Relaxed structures: Fm-3m SrF2(111) on I-42d SiO2(001)

5 cells of SrF2(111) on 3 of SiO2(001), with [1-21] along [110]; the film is strained by +1.5% and −2.3% in the plane and +0.5% along its normal. The learned potential PET-MAD placed the film on the substrate, for up to three pairs of terminations. DFT then relaxed up to 6 Å on each side of the interface, with the rest of the substrate held and the rest of the film rigid, and the same atoms of each slab alone.

The interface (60 F, 60 O, 30 Si and 30 Sr atoms), relaxed in r2SCAN+rVV10:
180
Lattice="4.8856 4.8856 0 -9.7713 4.8856 0 0 0 50.4" pbc="T T F"
O -2.706 3.161 6.514
O 2.179 3.161 6.514
O -2.706 8.046 6.514
Si -7.086 4.274 7.401
Si -2.2 4.274 7.401
Si 2.685 4.274 7.401
O -5.567 4.529 7.817
O -0.682 4.529 7.817
O 4.204 4.529 7.817
O -7.985 5.303 8.261
O -3.099 5.303 8.261
O 1.787 5.303 8.261
Si -9.439 5.085 8.94
Si -4.553 5.085 8.94
Si 0.332 5.085 8.94
O -0.258 1.563 9.556
O -5.143 6.449 9.556
O -0.258 6.449 9.556
O -4.333 3.999 10.115
O 0.553 3.999 10.115
O -4.333 8.884 10.115
Si -4.828 2.606 10.749
Si 0.057 2.606 10.749
Si -4.828 7.492 10.749
O -1.257 2.931 11.616
O -6.142 7.817 11.616
O -1.257 7.817 11.616
O -3.687 1.95 11.68
O 1.199 1.95 11.68
O -3.687 6.835 11.68
Si -2.443 2.443 12.582
Si 2.443 2.443 12.582
Si -2.443 7.329 12.582
O -1.916 1.221 13.494
O -2.97 3.664 13.494
O 1.916 3.664 13.494
O -6.801 6.107 13.494
O -1.916 6.107 13.494
O -2.97 8.55 13.494
Si -7.328 4.886 14.406
Si -2.443 4.886 14.406
Si 2.443 4.886 14.406
O -6.107 4.359 15.319
O -1.221 4.359 15.319
O 3.664 4.359 15.319
O -8.55 5.413 15.319
O -3.664 5.413 15.319
O 1.221 5.413 15.319
Si 0 0 16.231
Si -4.886 4.886 16.231
Si 0 4.886 16.231
O -0.527 1.221 17.143
O -4.358 3.664 17.143
O 0.527 3.664 17.143
O -5.413 6.107 17.143
O -0.527 6.107 17.143
O -4.359 8.55 17.143
Si -4.886 2.443 18.055
Si 0 2.443 18.055
Si -4.886 7.329 18.055
O -1.221 3.069 18.887
O -3.665 6.723 18.902
O 1.214 1.914 18.967
O -3.65 2.044 19.04
O -6.098 7.849 18.976
O -1.224 7.712 19.056
Si -2.327 2.456 19.881
Si 2.425 2.474 19.871
Si -2.553 7.322 19.895
O -1.663 1.132 20.537
O -3.156 8.679 20.545
O 1.906 3.721 20.74
O -6.868 6.167 20.838
O -2.598 3.585 21.005
O -2.347 6.228 21.061
Si -7.415 4.857 21.585
Si 2.574 4.939 21.563
Si -2.378 4.878 21.947
O -6.108 4.146 22.211
O 1.392 5.749 22.279
O 3.699 4.335 22.558
O -8.47 5.235 22.732
O -1.041 4.922 22.828
O -3.648 4.787 22.989
Si -4.993 3.969 23.325
Si 0.277 5.68 23.453
Si -4.911 9.725 23.588
O -0.028 7.313 23.746
F -0.629 1.369 24.101
F -5.54 4.724 24.658
O 0.742 5.032 24.785
O -4.619 8.824 24.852
F 1.577 2.52 25.489
F -1.871 5.417 25.883
Sr -0.652 3.292 26.104
F -2.586 1.998 26.243
Sr 2.814 4.469 26.291
Sr -3.946 6.427 26.305
Sr -7.762 5.333 26.418
Sr -0.034 6.941 26.492
F -2.272 7.981 27.046
F -6.107 7.008 27.129
F -0.176 0.979 27.155
F -4.345 4.286 27.169
F 0.692 4.82 27.4
F -1.088 3.322 28.72
F 2.943 4.305 28.816
F -7.799 5.302 28.832
F -3.875 6.375 28.79
F -0.043 7.154 28.915
Sr -0.368 1.091 29.645
Sr -3.306 4.013 29.569
Sr 0.628 4.932 29.749
Sr -6.173 6.954 29.668
Sr -2.266 7.924 29.696
F -2.607 1.734 30.507
F 1.302 2.711 30.507
F -5.538 4.665 30.507
F -1.63 5.642 30.507
F -4.561 8.573 30.507
F -0.352 1.059 32.169
F -3.284 3.991 32.169
F 0.625 4.968 32.169
F -6.215 6.922 32.169
F -2.307 7.899 32.169
Sr -2.619 1.723 33.013
Sr 1.289 2.7 33.013
Sr -5.551 4.654 33.013
Sr -1.642 5.631 33.013
Sr -4.574 8.563 33.013
F -0.978 3.362 33.857
F 2.93 4.339 33.857
F -7.818 5.316 33.857
F -3.91 6.294 33.857
F -0.001 7.271 33.857
F -2.632 1.711 35.52
F 1.276 2.688 35.52
F -5.564 4.642 35.52
F -1.655 5.619 35.52
F -4.587 8.55 35.52
Sr -0.991 3.351 36.364
Sr 2.917 4.329 36.364
Sr -7.831 5.306 36.364
Sr -3.922 6.283 36.364
Sr -0.014 7.26 36.364
F -0.327 1.082 37.207
F -3.258 4.013 37.207
F 0.65 4.991 37.207
F -6.19 6.945 37.207
F -2.281 7.922 37.207
F -1.004 3.339 38.87
F 2.905 4.316 38.87
F -7.844 5.293 38.87
F -3.935 6.271 38.87
F -0.027 7.248 38.87
Sr -0.341 1.072 39.716
Sr -3.272 4.004 39.716
Sr 0.637 4.981 39.716
Sr -6.203 6.935 39.716
Sr -2.295 7.912 39.716
F -2.605 1.735 40.565
F 1.304 2.712 40.565
F -5.536 4.666 40.565
F -1.628 5.643 40.565
F -4.559 8.575 40.565
F -0.356 1.051 42.196
F -3.287 3.983 42.196
F 0.622 4.96 42.196
F -6.218 6.914 42.196
F -2.31 7.891 42.196
Sr -2.623 1.715 43.046
Sr 1.285 2.692 43.046
Sr -5.555 4.646 43.046
Sr -1.646 5.624 43.046
Sr -4.577 8.555 43.046
F -0.987 3.349 43.873
F 2.921 4.326 43.873
F -7.827 5.303 43.873
F -3.918 6.28 43.873
F -0.01 7.257 43.873

The strained slab of Fm-3m SrF2(111) alone (60 F and 30 Sr atoms), relaxed in r2SCAN+rVV10:
90
Lattice="4.8856 4.8856 0 -9.7713 4.8856 0 0 0 32" pbc="T T F"
F -2.616 1.72 6.815
F 1.291 2.699 6.814
F -5.551 4.652 6.814
F -1.64 5.629 6.813
F -4.571 8.562 6.814
Sr -0.983 3.354 7.644
Sr 2.925 4.332 7.644
Sr -7.824 5.308 7.644
Sr -3.916 6.284 7.645
Sr -0.008 7.263 7.643
F -0.319 1.087 8.494
F -3.251 4.02 8.493
F 0.659 4.996 8.493
F -6.182 6.948 8.494
F -2.272 7.926 8.493
F -1.003 3.338 10.125
F 2.905 4.313 10.124
F -7.843 5.291 10.124
F -3.935 6.27 10.125
F -0.026 7.247 10.125
Sr -0.34 1.069 10.975
Sr -3.272 4.001 10.975
Sr 0.637 4.979 10.975
Sr -6.204 6.933 10.975
Sr -2.294 7.91 10.975
F -2.607 1.734 11.821
F 1.302 2.711 11.821
F -5.538 4.665 11.821
F -1.629 5.642 11.821
F -4.561 8.574 11.821
F -0.352 1.059 13.483
F -3.284 3.991 13.483
F 0.625 4.968 13.483
F -6.215 6.922 13.483
F -2.306 7.899 13.483
Sr -2.619 1.723 14.327
Sr 1.289 2.7 14.327
Sr -5.551 4.654 14.327
Sr -1.642 5.632 14.327
Sr -4.574 8.563 14.327
F -0.978 3.362 15.171
F 2.931 4.339 15.171
F -7.818 5.317 15.171
F -3.909 6.294 15.171
F -0.001 7.271 15.171
F -2.632 1.711 16.834
F 1.276 2.688 16.834
F -5.564 4.642 16.834
F -1.655 5.619 16.834
F -4.586 8.551 16.834
Sr -0.991 3.352 17.678
Sr 2.918 4.329 17.678
Sr -7.831 5.306 17.678
Sr -3.922 6.283 17.678
Sr -0.014 7.26 17.678
F -0.327 1.082 18.521
F -3.258 4.014 18.521
F 0.651 4.991 18.521
F -6.189 6.945 18.521
F -2.281 7.922 18.521
F -1.004 3.339 20.184
F 2.905 4.317 20.184
F -7.843 5.294 20.184
F -3.935 6.271 20.184
F -0.026 7.248 20.184
Sr -0.34 1.072 21.03
Sr -3.272 4.004 21.03
Sr 0.637 4.981 21.03
Sr -6.203 6.935 21.03
Sr -2.294 7.912 21.03
F -2.605 1.735 21.879
F 1.304 2.712 21.879
F -5.536 4.666 21.879
F -1.627 5.643 21.879
F -4.559 8.575 21.879
F -0.355 1.052 23.51
F -3.287 3.983 23.51
F 0.622 4.96 23.51
F -6.218 6.914 23.51
F -2.309 7.892 23.51
Sr -2.623 1.715 24.36
Sr 1.286 2.692 24.36
Sr -5.554 4.647 24.36
Sr -1.646 5.624 24.36
Sr -4.577 8.555 24.36
F -0.987 3.349 25.187
F 2.922 4.326 25.187
F -7.827 5.303 25.187
F -3.918 6.28 25.187
F -0.01 7.257 25.187
